Relaxed structures: VB

In VB, a fraction x of the V atoms was replaced by Nb. Every composition used one cell of 16 atoms with 8 of these sites, and the atoms and the lattice relaxed.

VB (I41/amd), relaxed in r2SCAN:
{"group": "I4_1/amd", "origin": 2, "cell": {"a": 2.989, "c": 16.052}, "sites": [["B", "8e", 0, 0.25, 0.0311], ["V", "8e", 0, 0.25, 0.1757]]}

VB (I41/amd), relaxed in PBEsol:
{"group": "I4_1/amd", "origin": 2, "cell": {"a": 2.976, "c": 15.985}, "sites": [["B", "8e", 0, 0.25, 0.0312], ["V", "8e", 0, 0.25, 0.1757]]}

VB (I41/amd), relaxed in HSE06:
{"group": "I4_1/amd", "origin": 2, "cell": {"a": 2.972, "c": 15.942}, "sites": [["B", "8e", 0, 0.25, 0.0316], ["V", "8e", 0, 0.25, 0.1755]]}

NbV7B8 (C2), relaxed in PBEsol:
{"group": "C2", "cell": {"a": 4.256, "b": 16.215, "c": 4.256, "beta": 90.11}, "sites": [["B", "2a", 0, 0.1555, 0], ["B", "2a", 0, 0.8473, 0], ["B", "2b", 0, 0.3472, 0.5], ["B", "2b", 0, 0.6523, 0.5], ["B", "4c", 0.2463, 0.4086, 0.7536], ["B", "4c", 0.2488, 0.0927, 0.7511], ["Nb", "2b", 0, 0.7989, 0.5], ["V", "2a", 0, 0.3014, 0], ["V", "2a", 0, 0.6964, 0], ["V", "2b", 0, 0.1964, 0.5], ["V", "4c", 0.2497, 0.0506, 0.2497], ["V", "4c", 0.2499, 0.9505, 0.7499]]}

NbV7B8 (C2), relaxed in HSE06:
{"group": "C2", "cell": {"a": 4.253, "b": 16.176, "c": 4.253, "beta": 90.13}, "sites": [["B", "2a", 0, 0.1558, 0], ["B", "2a", 0, 0.847, 0], ["B", "2b", 0, 0.347, 0.5], ["B", "2b", 0, 0.6527, 0.5], ["B", "4c", 0.2461, 0.409, 0.7537], ["B", "4c", 0.2486, 0.0923, 0.7511], ["Nb", "2b", 0, 0.7988, 0.5], ["V", "2a", 0, 0.3011, 0], ["V", "2a", 0, 0.6964, 0], ["V", "2b", 0, 0.1965, 0.5], ["V", "4c", 0.2497, 0.0504, 0.2498], ["V", "4c", 0.25, 0.4507, 0.25]]}

NbVB2 (I41md), relaxed in r2SCAN:
{"group": "I4_1md", "cell": {"a": 3.115, "c": 16.912}, "sites": [["B", "4a", 0, 0, 0.1519], ["B", "4a", 0, 0, 0.8438], ["Nb", "4a", 0, 0, 0.7006], ["V", "4a", 0, 0, 0.3037]]}

NbVB2 (I41md), relaxed in PBEsol:
{"group": "I4_1md", "cell": {"a": 3.099, "c": 16.825}, "sites": [["B", "4a", 0, 0, 0.1521], ["B", "4a", 0, 0, 0.8437], ["Nb", "4a", 0, 0, 0.7006], ["V", "4a", 0, 0, 0.3036]]}

NbVB2 (I41md), relaxed in HSE06:
{"group": "I4_1md", "cell": {"a": 3.102, "c": 16.802}, "sites": [["B", "4a", 0, 0, 0.1521], ["B", "4a", 0, 0, 0.8434], ["Nb", "4a", 0, 0, 0.7008], ["V", "4a", 0, 0, 0.3037]]}

Nb3VB4 (Pc), relaxed in PBEsol:
{"group": "Pc", "cell": {"a": 4.464, "b": 4.464, "c": 8.863, "beta": 104.59}, "sites": [["B", "2a", 0.1491, 0.3714, 0.8056], ["B", "2a", 0.3457, 0.1245, 0.6895], ["B", "2a", 0.6571, 0.1217, 0.3075], ["B", "2a", 0.844, 0.3742, 0.1895], ["Nb", "2a", 0.1992, 0.1249, 0.3985], ["Nb", "2a", 0.3017, 0.375, 0.1031], ["Nb", "2a", 0.6994, 0.3749, 0.8986], ["V", "2a", 0.8037, 0.125, 0.6078]]}

Nb3VB4 (Pc), relaxed in HSE06:
{"group": "Pc", "cell": {"a": 4.471, "b": 4.471, "c": 8.857, "beta": 104.61}, "sites": [["B", "2a", 0.1493, 0.3713, 0.8063], ["B", "2a", 0.3457, 0.1245, 0.6888], ["B", "2a", 0.6572, 0.1216, 0.3075], ["B", "2a", 0.8436, 0.3741, 0.1887], ["Nb", "2a", 0.1991, 0.1248, 0.3985], ["Nb", "2a", 0.3018, 0.375, 0.1034], ["Nb", "2a", 0.6995, 0.3748, 0.8987], ["V", "2a", 0.8038, 0.1249, 0.608]]}

NbB (I41/amd), relaxed in r2SCAN:
{"group": "I4_1/amd", "origin": 2, "cell": {"a": 3.227, "c": 17.537}, "sites": [["B", "8e", 0, 0.25, 0.0294], ["Nb", "8e", 0, 0.25, 0.1769]]}

NbB (I41/amd), relaxed in PBEsol:
{"group": "I4_1/amd", "origin": 2, "cell": {"a": 3.209, "c": 17.432}, "sites": [["B", "8e", 0, 0.25, 0.0294], ["Nb", "8e", 0, 0.25, 0.1769]]}

NbB (I41/amd), relaxed in HSE06:
{"group": "I4_1/amd", "origin": 2, "cell": {"a": 3.215, "c": 17.432}, "sites": [["B", "8e", 0, 0.25, 0.0297], ["Nb", "8e", 0, 0.25, 0.1769]]}
